Relaxed surfaces of HfZrC (Imma)

Miller indices refer to the conventional cell with roughly a = 6.6 Å, b = 6.6 Å, c = 9.3 Å. A slab's termination, or an adsorbate's site, needn't be the most stable one. Unless it was free, the lattice is the bulk crystal's, which may come from another functional.

A (213) slab (20 C, 20 Hf and 20 Zr atoms), relaxed in r2SCAN with the first 26 atoms held:
60
Lattice="6.6021 0 0 -3.2346 14.4007 0 0 0 27.2372" pbc="T T F"
Zr -0.022 6.857 11.264
Hf 3.442 6.879 11.269
C 1.663 1.885 11.779
C 0.045 9.086 11.779
C 3.347 9.086 11.779
Zr 0.113 11.314 12.295
Hf 3.251 11.292 12.29
Hf 1.683 4.065 12.402
Zr 4.966 4.188 12.38
C 4.987 6.428 12.849
Zr -1.595 8.668 13.318
Hf 1.688 8.791 13.296
Zr 3.258 1.542 13.403
Hf 0.12 1.564 13.408
C 0.025 3.77 13.919
C 3.326 3.77 13.919
C 1.708 10.971 13.919
Hf -0.071 5.977 14.429
Zr 3.393 5.999 14.434
Hf 1.728 13.15 14.541
Zr -1.59 13.274 14.519
C 1.665 1.113 14.989
Hf 4.968 3.476 15.436
Zr 1.685 3.352 15.458
Hf 0.165 10.649 15.548
Zr 3.303 10.628 15.543
C 1.688 12.788 7.777
Zr 1.656 0.363 8.233
Hf 4.949 0.396 8.287
Hf 0.155 12.249 9.141
Zr 3.282 12.224 9.092
C 0.005 0.009 9.704
C 3.3 0.015 9.725
C -1.606 7.344 9.932
Zr 0.115 2.257 10.146
Hf 3.186 2.215 10.173
Zr 1.688 9.511 10.238
Hf -1.597 9.402 10.275
C 1.712 11.735 10.702
Hf -1.594 14.104 11.225
Zr 1.733 14.013 11.272
C 4.994 5.63 16.083
C 0.076 12.853 16.057
C 3.368 12.862 16.069
Zr 0.117 0.691 16.595
Hf 3.194 0.654 16.552
Hf -1.589 7.857 16.607
Zr 1.684 7.967 16.584
C 1.706 10.198 17.11
Hf -1.581 12.555 17.544
Zr 1.731 12.423 17.602
Zr -0.052 5.266 17.736
Hf 3.443 5.321 17.7
C 0.041 7.533 18.13
C 3.354 7.545 18.114
Hf 3.252 9.743 18.655
Zr 0.136 9.769 18.699
C 4.968 5.217 19.162
Hf 1.699 7.268 19.54
Zr -1.606 7.231 19.652

A (121) slab (16 C, 16 Hf and 16 Zr atoms), relaxed in r2SCAN with the first 19 atoms held:
48
Lattice="6.6021 0 0 3.2729 10.9271 0 0 0 26.2588" pbc="T T F"
Hf 3.396 0.949 11.633
Zr 6.534 0.959 11.653
Zr 4.917 6.379 11.674
Hf 8.236 6.383 11.799
C 3.277 4.958 12.396
C 6.578 4.958 12.396
C 8.214 10.421 12.396
Hf 4.919 3.532 12.994
Zr 1.636 3.536 13.119
Zr 6.621 8.956 13.14
Hf 3.157 8.966 13.16
C 8.216 7.436 13.806
Zr 4.921 0.41 14.493
Zr 3.209 5.916 14.473
Hf 6.673 5.907 14.453
Hf 1.637 0.413 14.619
C 1.616 4.451 15.216
C 3.252 9.915 15.216
C 6.553 9.915 15.216
Zr 3.382 9.877 7.626
Hf 6.473 9.907 7.674
C 4.949 8.371 8.194
Zr 1.646 1.31 8.809
Hf 4.965 1.356 8.975
Zr 6.491 6.944 8.964
Hf 3.429 6.973 9
C 4.939 5.438 9.504
C 3.281 10.904 9.609
C 6.574 10.898 9.623
Zr 3.334 4.027 10.308
Hf 6.479 4.026 10.334
Hf 4.915 9.454 10.271
Zr 8.239 9.469 10.323
C 4.934 2.491 10.945
Hf 8.203 8.469 15.787
Hf 3.187 2.989 15.928
Zr 6.596 2.978 15.909
Zr 4.907 8.471 16.009
C 1.622 1.459 16.615
Hf 4.909 5.266 17.26
Zr 8.199 5.354 17.256
Hf 3.333 10.875 17.275
Zr 6.471 10.858 17.329
C 4.877 9.576 17.812
C 3.256 3.985 18.033
C 6.544 3.994 18.061
Zr 4.906 2.544 18.534
Hf 1.6 2.572 18.529

A (102) slab (24 C, 24 Hf and 24 Zr atoms), relaxed in r2SCAN with the first 36 atoms held:
72
Lattice="6.623 0 0 0 16.133 0 0 0 27.298" pbc="T T F"
Zr 4.967 9.484 11.232
Zr 1.656 1.311 11.308
C 4.967 5.417 11.297
Zr 1.656 9.523 11.287
C 1.656 13.484 11.297
Zr 4.967 1.35 11.362
C 0 0.043 12.249
C 3.311 0.043 12.249
Hf 0.098 12.096 12.183
Hf 3.214 12.096 12.183
Hf 3.409 4.123 12.315
Hf 6.525 4.123 12.315
Zr 1.656 14.869 13.136
C 4.967 2.735 13.201
Zr 4.967 6.696 13.211
C 1.656 10.802 13.201
Zr 4.967 14.908 13.191
Zr 1.656 6.735 13.266
Hf 3.409 1.348 14.087
Hf 6.525 1.348 14.087
C 0 5.428 14.153
C 3.311 5.428 14.153
Hf 0.098 9.508 14.219
Hf 3.214 9.508 14.219
Zr 4.967 4.121 15.04
C 4.967 0.054 15.105
Zr 1.656 4.16 15.094
C 1.656 8.12 15.105
Zr 1.656 12.081 15.115
Zr 4.967 12.12 15.17
Hf 0.098 6.732 15.99
Hf 3.214 6.732 15.99
C 0 10.813 16.057
C 3.311 10.813 16.057
Hf 3.409 14.893 16.123
Hf 6.525 14.893 16.123
Zr 4.967 6.735 7.655
Zr 1.656 6.822 7.763
C 0.022 5.419 8.454
C 3.29 5.419 8.454
Hf 3.433 9.473 8.538
Hf 6.501 9.473 8.538
Zr 1.656 4.237 9.398
Zr 4.967 4.205 9.426
C 4.967 8.107 9.429
Zr 4.967 12.017 9.387
Zr 1.656 12.095 9.463
C 1.656 16.058 9.686
Hf 3.393 6.746 10.335
Hf 6.541 6.746 10.335
C 0.009 10.796 10.341
C 3.302 10.796 10.341
Hf 0.087 14.872 10.41
Hf 3.224 14.872 10.41
Zr 1.656 1.422 16.975
Zr 4.967 1.365 16.993
Zr 1.656 9.503 16.954
C 4.967 13.521 17.017
C 1.656 5.528 17.088
Zr 4.967 9.553 17.059
C 0 0.085 17.919
C 3.311 0.085 17.919
Hf 0.141 4.109 17.862
Hf 3.171 4.109 17.862
Hf 3.398 12.144 17.901
Hf 6.537 12.144 17.901
C 4.967 10.959 18.639
Zr 4.967 14.957 18.848
C 1.656 2.869 18.897
Zr 1.656 15.05 18.916
Hf 0.122 1.433 19.644
Hf 3.19 1.433 19.644
